Relaxed structures from a DFT study of a Si vacancy near the interface of Si3N4 on Si(001)

They can include metastable forms and reference structures, such as a clean host or a free molecule. Learned potentials proposed many of the starting structures, and made any amorphous part.

A periodic cell (H18N72Si162, charge -3, net moment 1 μB), relaxed in r2SCAN:
252
Lattice="11.5491 0 0 0 11.5491 0 0.5542 0.4135 28.1478" pbc="T T T"
N 6.868 3.549 0.035
N 11.404 5.05 0.079
Si 6.571 8.965 0.075
N 6.557 10.653 0.125
H 0.158 5.986 0.321
N 4.049 3.947 0.47
N 4.167 0.235 0.578
Si 9.725 0.472 0.823
Si 9.936 4.578 0.993
Si 9.727 8.479 0.992
Si 2.49 3.481 1.165
Si 5.653 3.819 1.235
Si 2.557 11.539 1.258
Si 2.828 7.75 1.358
Si 5.656 11.438 1.431
Si 5.223 7.85 1.576
Si 9.986 2.4 2.236
Si 2.142 5.688 2.377
Si 9.782 6.403 2.399
Si 5.899 5.824 2.541
Si 9.646 10.219 2.504
Si 6.005 1.942 2.605
Si 2.18 9.665 2.607
Si 2.28 1.828 2.726
Si 5.735 9.704 2.952
Si 8.058 2.189 3.748
Si 0.2 6.082 3.739
Si 0.218 2.188 3.82
Si 7.888 6.071 3.807
Si 0.116 9.911 3.804
Si 3.981 5.796 3.926
Si 7.842 9.876 3.986
Si 4.155 1.955 4.09
Si 3.86 9.756 4.253
Si 0.177 0.262 5.223
Si 0.228 4.147 5.17
Si 7.945 4.099 5.156
Si 0.196 7.95 5.188
Si 7.901 0.304 5.257
Si 4.064 3.954 5.348
Si 7.862 7.91 5.278
Si 3.966 7.727 5.365
Si 4.017 0.146 5.53
Si 9.82 0.191 6.633
Si 6.035 4.073 6.612
Si 9.854 4.084 6.553
Si 9.827 7.878 6.585
Si 2.019 0.231 6.722
Si 6.025 0.196 6.724
Si 2.111 4.126 6.661
Si 2.046 7.882 6.679
Si 5.949 7.862 6.651
Si 9.821 2.166 7.948
Si 2.061 2.195 8.012
Si 5.967 2.169 8.009
Si 5.955 5.962 8.034
Si 9.868 5.971 7.98
Si 2.134 9.813 8.027
Si 5.91 9.782 8.029
Si 9.813 9.778 7.999
Si 2.216 6.029 8.115
Si 7.907 2.153 9.341
Si 7.919 5.974 9.322
Si 4.008 2.199 9.353
Si 11.702 2.169 9.375
Si 0.233 5.987 9.374
Si 4.016 9.573 9.432
Si 0.202 9.736 9.374
Si 7.859 9.713 9.353
Si 4.165 6.309 9.576
Si 4.001 11.679 10.526
Si 7.87 0.166 10.611
Si 11.724 0.177 10.638
Si 7.879 4.082 10.724
Si 4.018 4.188 10.662
Si 11.74 4.092 10.757
Si 0.282 7.839 10.832
Si 7.771 7.806 10.79
Si 5.534 7.683 11.813
Si 5.903 11.716 11.905
Si 2.124 0.181 11.957
Si 2.4 7.828 12.014
Si 9.789 11.666 11.963
Si 2.14 4.117 12.109
Si 5.903 4.065 12.054
Si 9.804 4.081 12.092
Si 9.788 7.787 12.06
Si 5.868 9.716 13.132
Si 2.144 2.107 13.326
Si 5.874 2.085 13.288
Si 9.801 2.058 13.261
Si 9.766 9.739 13.343
Si 2.048 9.789 13.289
Si 5.848 5.943 13.501
Si 9.79 5.939 13.585
Si 2.119 6.003 13.577
Si 7.84 2.006 14.518
Si 4.016 10.005 14.529
Si 11.729 2.018 14.585
Si 7.771 9.697 14.582
Si 11.695 9.775 14.69
Si 4.019 2.179 14.775
Si 7.77 5.845 14.878
Si 11.759 5.917 14.975
Si 4.009 5.917 15.076
Si 4.101 8.213 15.95
Si 7.811 11.678 15.878
Si 11.622 11.711 16.009
Si 3.999 0.26 16.101
Si 7.856 3.743 16.059
Si 11.696 3.787 16.095
Si 7.742 7.861 16.113
Si 11.82 7.974 16.231
Si 3.988 3.805 16.545
H 9.579 9.784 17.156
Si 9.646 0.655 17.256
Si 9.778 3.129 17.27
Si 9.713 8.29 17.283
Si 5.887 8.527 17.442
Si 2.343 8.673 17.381
Si 6.009 11.691 17.367
Si 1.978 11.779 17.383
Si 6.161 3.213 17.62
Si 1.805 3.304 17.712
N 6.055 10.127 18.179
N 2.104 10.243 18.265
N 6.275 1.538 18.453
N 1.624 1.633 18.483
N 2.765 7.439 18.561
N 5.657 7.381 18.746
H 6.364 6.65 18.765
N 9.804 3.983 18.875
N 6.65 4.329 18.942
N 1.339 4.52 18.945
H 11.571 7.181 18.918
H 6.816 10.089 18.867
N 4.02 5.107 19.447
Si 4.179 6.84 19.401
N 11.121 9.883 19.447
Si 9.916 11.149 19.372
Si 1.349 7.336 19.542
Si 9.812 8.702 19.593
Si 8.227 4.06 19.66
Si 11.331 4.239 19.748
Si 1.236 10.145 19.784
Si 0.777 1.361 20.032
N 8.741 10.07 20.119
N 10.662 0.861 20.211
Si 6.415 1.682 20.198
Si 5.375 4.302 20.177
Si 2.47 4.897 20.258
H 10.044 1.652 20.351
N 7.823 2.614 20.614
N 1.621 8.735 20.564
N 5.108 2.706 20.698
N 0.5 2.915 20.655
N 1.743 6.334 20.824
N 1.583 11.532 20.813
H 4.004 10.24 20.876
N 9.301 7.758 20.991
H 6.147 8.691 21.014
N 8.394 5.043 21.083
N 4.157 7.177 21.19
N 10.954 5.061 21.268
N 5.996 0.564 21.505
Si 2.577 7.725 21.531
H 6.521 5.79 21.599
Si 8.359 9.217 21.593
N 5.784 5.098 21.665
Si 9.597 6.145 21.676
N 6.628 9.219 21.742
N 3.089 4.378 21.815
N 3.992 10.398 21.886
Si 11.252 3.481 22.037
Si 8.302 3.583 21.986
Si 4.893 1.798 22.151
Si 4.289 5.706 22.205
Si 2.652 11.475 22.221
Si 5.707 10.576 22.289
N 3.177 1.576 22.365
N 9.788 2.773 22.381
H 11.599 8.742 22.461
Si 2.509 3.109 22.832
H 11.035 11.564 22.805
N 11.316 7.976 23.06
N 2.418 8.081 23.122
N 0.825 3.044 23.218
N 8.971 9.541 23.232
N 9.294 6.416 23.417
N 7.997 3.808 23.705
N 5.447 2.035 23.815
Si 9.822 8.087 23.832
N 2.105 10.843 23.808
N 10.9 11.524 23.816
N 8.23 0.945 23.859
Si 9.112 2.416 23.902
N 4.225 5.947 23.915
Si 1.112 7.436 23.942
N 6.058 10.825 24.003
N 1.363 5.793 24.1
H 4.447 7.93 24.239
Si 9.235 11.08 24.181
Si 2.676 9.253 24.32
Si 6.595 0.884 24.445
N 3.088 3.529 24.373
H 0.603 5.279 24.535
Si 8.396 5.326 24.478
Si 2.834 5.204 24.747
N 4.311 8.828 24.696
Si 11.992 2.748 24.843
Si 0.81 11.545 24.78
N 7.048 6.302 24.885
Si 5.5 5.643 25.019
N 10.284 2.515 25.071
Si 4.473 2.797 25.069
N 1.413 8.441 25.334
Si 5.569 9.774 25.293
N 1.305 1.492 25.536
N 10.103 8.403 25.558
N 5.245 4.141 25.791
N 11.952 4.085 25.909
N 8.816 10.84 25.857
N 9.119 4.886 26.01
N 6.588 1.015 26.188
N 11.901 10.722 26.155
N 3.936 1.733 26.315
Si 10.309 3.724 26.255
N 6.989 8.845 26.278
Si 11.671 9.045 26.274
Si 6.776 7.084 26.444
Si 8.822 9.229 26.365
N 2.824 5.341 26.485
N 4.754 10.588 26.52
N 5.2 6.522 26.567
Si 8.014 0.396 27.04
Si 5.049 0.639 27.012
Si 2.317 1.724 26.951
H 4.064 10.038 27.016
Si 4.451 5.066 27.077
Si 1.425 4.582 27.166
H 10.257 3.255 27.634
Si 8.6 5.094 27.689
N 7.808 6.594 27.677
Si 12.006 11.089 27.839
N 9.055 1.33 27.901
N 2.072 3.191 27.94
N 11.607 9.257 28.035
N 2.052 11.892 28.002
H 7.761 2.994 28.139
H 8.381 7.325 28.088
H 3.009 8.35 28.07
N 8.85 9.014 28.073

A periodic cell (H18N72Si162, charge -2), relaxed in r2SCAN:
252
Lattice="11.5491 0 0 0 11.5491 0 0.5542 0.4135 28.1478" pbc="T T T"
H 7.198 2.589 0
N 6.863 3.559 0.043
N 11.402 5.056 0.08
Si 6.566 8.975 0.073
N 6.557 10.665 0.134
H 0.149 5.997 0.31
N 4.043 3.962 0.471
N 4.164 0.248 0.582
Si 9.717 0.488 0.835
Si 9.931 4.59 0.992
Si 9.719 8.491 0.995
Si 2.484 3.497 1.163
Si 5.645 3.835 1.237
Si 2.555 11.556 1.264
Si 2.819 7.769 1.363
Si 5.652 11.451 1.436
Si 5.215 7.867 1.579
Si 9.972 2.428 2.262
Si 2.135 5.705 2.379
Si 9.774 6.415 2.399
Si 5.887 5.841 2.544
Si 9.632 10.236 2.508
Si 5.989 1.964 2.614
Si 2.173 9.684 2.612
Si 2.279 1.854 2.735
Si 5.721 9.719 2.958
Si 0.192 6.104 3.736
Si 0.225 2.232 3.839
Si 8.024 2.236 3.776
Si 7.877 6.093 3.806
Si 0.106 9.941 3.801
Si 3.971 5.822 3.934
Si 7.826 9.899 3.991
Si 4.147 2.002 4.109
Si 3.849 9.78 4.261
Si 0.172 0.294 5.222
Si 0.238 4.195 5.201
Si 7.895 4.153 5.198
Si 0.179 7.976 5.174
Si 7.89 0.334 5.255
Si 7.844 7.928 5.276
Si 4.054 4.004 5.385
Si 3.952 7.75 5.374
Si 4.009 0.179 5.527
Si 9.837 4.092 6.538
Si 9.812 0.213 6.624
Si 9.812 7.888 6.569
Si 2.016 0.29 6.72
Si 6.015 0.265 6.72
Si 2.125 4.213 6.726
Si 5.981 4.199 6.71
Si 2.017 7.903 6.672
Si 5.939 7.881 6.66
Si 9.814 2.18 7.943
Si 9.823 5.969 7.946
Si 2.062 2.248 8.025
Si 5.957 2.235 8.018
Si 2.102 9.848 7.986
Si 5.939 9.826 7.984
Si 9.808 9.791 7.972
Si 2.204 6.144 8.219
Si 5.827 6.108 8.203
Si 7.904 2.169 9.338
Si 7.895 5.969 9.3
Si 11.713 5.963 9.341
Si 4.021 9.625 9.334
Si 7.867 9.736 9.338
Si 11.695 2.174 9.37
Si 4.009 2.295 9.363
Si 0.185 9.746 9.352
Si 4.016 6.734 10.037
Si 4.013 0.163 10.515
Si 7.881 0.178 10.6
Si 11.72 0.174 10.624
Si 7.87 4.088 10.724
Si 3.996 4.321 10.716
Si 7.869 7.803 10.748
Si 11.725 4.085 10.756
Si 11.724 7.814 10.769
Si 5.765 7.601 11.847
Si 2.264 7.625 11.893
Si 2.132 11.687 11.924
Si 5.915 11.7 11.886
Si 9.796 11.659 11.957
Si 2.124 4.041 12.117
Si 5.899 4.036 12.059
Si 9.794 4.066 12.09
Si 9.789 7.78 12.105
Si 5.894 9.691 13.099
Si 2.129 9.687 13.168
Si 2.147 2.039 13.325
Si 9.802 2.044 13.258
Si 5.874 2.055 13.285
Si 9.787 9.74 13.347
Si 5.892 5.874 13.538
Si 2.112 5.903 13.584
Si 9.797 5.908 13.595
Si 7.841 1.978 14.509
Si 4.039 9.942 14.494
Si 11.733 1.984 14.573
Si 7.79 9.662 14.577
Si 11.758 9.707 14.625
Si 4.022 2.144 14.768
Si 7.803 5.81 14.914
Si 11.758 5.889 14.987
Si 4.018 5.889 15.074
Si 4.114 8.18 15.949
Si 7.814 11.649 15.866
Si 11.664 11.659 15.964
Si 7.867 3.7 16.063
Si 11.712 3.75 16.086
Si 7.76 7.837 16.12
Si 4.01 11.763 16.074
Si 11.836 7.95 16.223
Si 3.996 3.773 16.54
H 9.601 9.77 17.129
Si 9.677 0.599 17.218
Si 9.795 3.09 17.263
Si 9.733 8.279 17.279
Si 5.901 8.501 17.442
Si 2.354 8.653 17.378
Si 6.018 11.663 17.363
Si 1.992 11.752 17.371
Si 6.168 3.188 17.621
Si 1.815 3.283 17.71
N 6.065 10.101 18.172
N 2.111 10.221 18.256
N 6.273 1.514 18.444
N 1.632 1.609 18.464
N 2.772 7.42 18.552
N 5.662 7.356 18.739
H 6.369 6.626 18.766
N 9.813 3.949 18.862
N 6.655 4.308 18.932
N 1.348 4.499 18.936
H 11.584 7.166 18.906
H 6.815 10.065 18.872
N 4.026 5.089 19.437
Si 4.183 6.822 19.401
N 11.131 9.864 19.438
Si 9.926 11.129 19.36
Si 1.358 7.321 19.54
Si 9.819 8.688 19.593
Si 8.234 4.039 19.653
Si 11.338 4.218 19.742
Si 1.245 10.129 19.782
Si 0.785 1.343 20.024
N 8.748 10.057 20.107
N 10.667 0.85 20.183
Si 6.417 1.665 20.198
Si 5.38 4.286 20.173
H 10.049 1.638 20.339
Si 2.477 4.88 20.255
N 7.828 2.598 20.607
N 0.509 2.896 20.65
N 1.633 8.719 20.556
N 5.111 2.691 20.69
N 1.75 6.317 20.819
N 1.59 11.518 20.804
H 4.008 10.23 20.878
N 9.304 7.746 20.983
H 6.144 8.675 21.024
N 8.403 5.028 21.07
N 4.161 7.163 21.184
N 10.959 5.045 21.256
N 5.999 0.553 21.505
Si 2.581 7.71 21.533
H 6.529 5.777 21.591
Si 8.362 9.21 21.59
N 5.791 5.087 21.656
Si 9.602 6.133 21.671
N 6.633 9.213 21.739
N 3.099 4.365 21.81
N 3.996 10.388 21.888
Si 11.256 3.466 22.032
Si 8.306 3.571 21.981
Si 4.894 1.789 22.15
Si 4.297 5.694 22.203
Si 2.656 11.466 22.222
Si 5.71 10.567 22.294
N 3.178 1.567 22.361
N 9.791 2.758 22.376
H 11.6 8.757 22.482
Si 2.513 3.101 22.833
H 11.039 11.555 22.81
N 11.315 7.972 23.057
N 2.419 8.078 23.121
N 0.828 3.038 23.215
N 8.975 9.538 23.227
N 9.298 6.409 23.412
N 8.003 3.805 23.698
N 5.449 2.033 23.813
Si 9.823 8.083 23.832
N 2.104 10.841 23.808
N 10.902 11.52 23.82
N 8.23 0.942 23.859
Si 9.115 2.411 23.901
N 4.23 5.943 23.909
Si 1.112 7.433 23.942
N 6.059 10.823 24.006
N 1.366 5.789 24.091
H 4.446 7.929 24.248
Si 9.236 11.079 24.183
Si 2.675 9.25 24.321
Si 6.596 0.882 24.447
N 3.09 3.527 24.372
H 0.606 5.274 24.527
Si 8.398 5.322 24.475
Si 2.836 5.202 24.741
N 4.308 8.828 24.701
Si 11.993 2.75 24.842
Si 0.812 11.546 24.784
N 7.052 6.303 24.882
Si 5.504 5.644 25.017
N 10.286 2.515 25.071
Si 4.475 2.797 25.069
N 1.408 8.44 25.333
Si 5.566 9.775 25.298
N 1.306 1.495 25.538
N 10.1 8.406 25.559
N 5.246 4.143 25.79
N 11.951 4.09 25.905
N 8.818 10.845 25.862
N 9.115 4.883 26.011
N 6.588 1.017 26.19
N 11.907 10.726 26.161
N 3.935 1.738 26.317
Si 10.31 3.725 26.255
N 6.986 8.85 26.282
Si 11.67 9.049 26.277
Si 6.776 7.087 26.442
Si 8.822 9.233 26.367
N 2.822 5.345 26.479
N 4.754 10.591 26.527
N 5.201 6.526 26.562
Si 8.015 0.405 27.045
Si 5.048 0.644 27.014
Si 2.317 1.732 26.952
H 4.056 10.046 27.015
Si 4.449 5.072 27.073
Si 1.422 4.59 27.163
H 10.267 3.263 27.638
Si 8.595 5.099 27.688
N 7.806 6.6 27.678
Si 12.004 11.099 27.845
N 9.052 1.343 27.908
N 2.07 3.201 27.942
N 11.602 9.267 28.041
N 2.048 11.905 28.011
H 8.379 7.331 28.088
H 2.997 8.368 28.077
N 8.845 9.021 28.077

A periodic cell (H18N72Si162, charge -1, net moment 1 μB), relaxed in r2SCAN:
252
Lattice="11.5491 0 0 0 11.5491 0 0.5542 0.4135 28.1478" pbc="T T T"
N 6.872 3.512 0.036
N 11.406 5.01 0.103
Si 6.57 8.928 0.061
N 6.552 10.616 0.131
H 0.128 5.965 0.308
N 4.048 3.916 0.473
N 4.159 0.197 0.582
Si 9.73 0.425 0.824
Si 9.932 4.537 1
Si 9.73 8.445 0.983
Si 2.489 3.442 1.161
Si 5.652 3.775 1.227
Si 2.824 7.698 1.347
Si 2.55 11.497 1.254
Si 5.644 11.387 1.43
Si 5.22 7.803 1.559
Si 9.979 2.333 2.239
Si 2.139 5.639 2.372
Si 9.787 6.37 2.401
Si 5.896 5.78 2.53
Si 9.666 10.155 2.529
Si 5.998 1.888 2.592
Si 2.175 9.608 2.6
Si 2.277 1.782 2.719
Si 5.717 9.643 2.951
Si 8.043 2.126 3.741
Si 0.201 6.02 3.738
Si 0.211 2.1 3.813
Si 7.886 6.026 3.792
Si 0.137 9.801 3.842
Si 3.98 5.733 3.916
Si 7.831 9.817 3.974
Si 4.153 1.894 4.076
Si 3.841 9.681 4.257
Si 7.937 4.049 5.125
Si 0.186 4.067 5.129
Si 0.18 0.17 5.227
Si 7.889 0.238 5.254
Si 4.045 3.887 5.329
Si 0.263 7.828 5.263
Si 7.874 7.858 5.272
Si 3.966 7.645 5.371
Si 4.008 0.08 5.514
Si 9.829 4.039 6.532
Si 9.812 0.156 6.621
Si 2.054 3.962 6.591
Si 6.029 4.009 6.574
Si 5.946 7.804 6.642
Si 9.838 7.837 6.577
Si 2.023 0.104 6.726
Si 6.004 0.158 6.721
Si 2.141 7.636 6.818
Si 9.797 2.135 7.932
Si 9.843 5.935 7.947
Si 2.033 2.076 7.985
Si 5.941 2.138 7.995
Si 6.019 5.89 7.975
Si 2.11 9.665 8.027
Si 5.958 9.725 8.012
Si 9.819 9.75 7.976
Si 2.252 5.643 8.231
Si 7.882 2.162 9.32
Si 3.97 2.306 9.308
Si 0.196 5.898 9.343
Si 7.913 5.958 9.321
Si 11.677 2.142 9.354
Si 4.032 9.674 9.389
Si 7.887 9.737 9.353
Si 11.732 9.718 9.372
Si 3.801 4.609 10.3
Si 4.011 0.225 10.554
Si 7.877 0.196 10.603
Si 11.713 0.169 10.627
Si 7.823 4.089 10.716
Si 4.054 7.594 10.681
Si 11.65 4.057 10.759
Si 7.866 7.827 10.759
Si 11.757 7.791 10.761
Si 2.113 0.239 11.939
Si 5.921 0.279 11.905
Si 5.737 4.25 11.858
Si 2.114 4.193 11.99
Si 9.788 11.685 11.963
Si 9.736 4.081 12.098
Si 9.806 7.791 12.103
Si 2.173 7.856 12.109
Si 5.894 7.882 12.106
Si 5.812 2.258 13.193
Si 9.778 2.076 13.266
Si 2.158 2.19 13.266
Si 9.793 9.772 13.347
Si 2.077 9.885 13.311
Si 5.971 9.925 13.265
Si 5.867 5.953 13.528
Si 9.784 5.934 13.595
Si 2.115 5.971 13.587
Si 7.787 2.088 14.469
Si 11.737 2.08 14.545
Si 4.042 10.053 14.561
Si 4.01 2.244 14.745
Si 7.852 9.78 14.662
Si 11.712 9.812 14.698
Si 7.784 5.87 14.904
Si 11.75 5.953 14.981
Si 4.013 5.955 15.087
Si 7.821 11.777 15.881
Si 4.109 8.245 15.958
Si 11.649 11.771 15.984
Si 4.005 0.326 16.092
Si 7.857 3.773 16.063
Si 11.717 3.821 16.085
Si 7.75 7.898 16.127
Si 11.829 8.011 16.235
Si 3.991 3.838 16.547
H 9.585 9.813 17.138
Si 9.672 0.713 17.243
Si 9.794 3.179 17.261
Si 9.724 8.322 17.291
Si 1.991 0.265 17.381
Si 2.352 8.699 17.386
Si 6.016 11.733 17.365
Si 5.892 8.557 17.451
Si 6.165 3.245 17.631
Si 1.811 3.332 17.718
N 6.058 10.165 18.162
N 2.111 10.273 18.248
N 6.272 1.573 18.448
N 1.633 1.661 18.473
N 2.77 7.455 18.547
N 5.652 7.409 18.742
H 6.388 6.71 18.81
N 9.809 4.012 18.865
N 6.652 4.353 18.944
N 1.34 4.542 18.939
H 11.579 7.198 18.901
H 6.797 10.13 18.875
N 4.023 5.118 19.441
Si 4.18 6.853 19.404
N 11.132 9.903 19.422
Si 9.925 11.168 19.368
Si 1.353 7.35 19.535
Si 9.824 8.722 19.6
Si 8.231 4.078 19.662
Si 11.335 4.258 19.753
Si 1.245 10.166 19.778
Si 0.788 1.38 20.033
N 8.754 10.088 20.114
N 10.672 0.883 20.192
Si 6.419 1.699 20.205
Si 5.377 4.318 20.188
Si 2.473 4.909 20.262
H 10.052 1.668 20.357
N 1.63 8.751 20.548
N 7.833 2.626 20.603
N 5.115 2.721 20.705
N 0.51 2.933 20.652
N 1.745 6.349 20.815
N 1.592 11.549 20.804
H 4.011 10.261 20.867
N 9.306 7.769 20.981
H 6.149 8.695 21.007
N 8.4 5.053 21.084
N 4.158 7.187 21.186
N 10.958 5.071 21.27
N 6 0.571 21.499
Si 2.579 7.74 21.525
H 6.52 5.81 21.61
Si 8.362 9.227 21.592
N 5.785 5.117 21.67
Si 9.602 6.156 21.679
N 6.633 9.229 21.728
N 3.09 4.388 21.814
N 3.996 10.403 21.879
Si 11.256 3.487 22.04
Si 8.31 3.589 21.985
Si 4.897 1.802 22.156
Si 4.286 5.717 22.215
Si 2.658 11.481 22.224
Si 5.71 10.58 22.286
N 3.181 1.581 22.36
N 9.793 2.771 22.374
H 11.6 8.753 22.48
Si 2.512 3.113 22.832
H 11.034 11.554 22.807
N 11.314 7.966 23.052
N 2.415 8.079 23.115
N 0.828 3.04 23.216
N 8.973 9.538 23.23
N 9.291 6.416 23.416
N 8.002 3.804 23.7
N 5.449 2.026 23.821
Si 9.823 8.081 23.83
N 2.106 10.839 23.804
N 10.9 11.514 23.817
N 8.231 0.938 23.862
Si 9.114 2.409 23.896
N 4.222 5.944 23.924
Si 1.112 7.427 23.935
N 6.061 10.818 24.001
N 1.363 5.785 24.103
H 4.444 7.916 24.235
Si 9.235 11.073 24.184
Si 2.678 9.247 24.316
N 3.089 3.523 24.376
Si 6.597 0.875 24.451
H 0.6 5.274 24.54
Si 8.397 5.32 24.478
N 4.312 8.816 24.686
Si 11.995 2.737 24.841
Si 2.831 5.196 24.755
Si 0.808 11.532 24.78
N 7.047 6.289 24.89
Si 5.498 5.63 25.025
N 10.287 2.505 25.064
Si 4.47 2.785 25.073
N 1.416 8.431 25.328
Si 5.569 9.761 25.285
N 1.302 1.478 25.538
N 10.105 8.388 25.555
N 5.244 4.127 25.795
N 11.953 4.072 25.912
N 8.814 10.823 25.86
N 9.12 4.875 26.011
N 6.587 0.995 26.198
Si 10.31 3.711 26.25
N 11.897 10.705 26.153
N 3.933 1.718 26.32
N 6.993 8.825 26.286
Si 11.672 9.027 26.267
Si 8.827 9.211 26.363
N 2.821 5.323 26.496
Si 6.777 7.062 26.451
N 4.753 10.568 26.517
N 5.2 6.506 26.578
Si 5.044 0.619 27.01
Si 2.314 1.701 26.95
H 4.056 10.018 27.001
Si 8.008 11.917 27.046
Si 4.45 5.048 27.082
Si 1.424 4.559 27.172
H 10.241 3.227 27.625
Si 8.596 5.066 27.689
N 7.802 6.566 27.692
Si 12.006 11.058 27.835
N 9.049 1.288 27.925
N 2.067 3.164 27.947
N 11.612 9.23 28.032
N 2.046 11.865 28.002
H 7.768 2.958 28.135
H 8.391 7.294 28.086
H 2.994 8.295 28.064
N 8.854 8.987 28.074
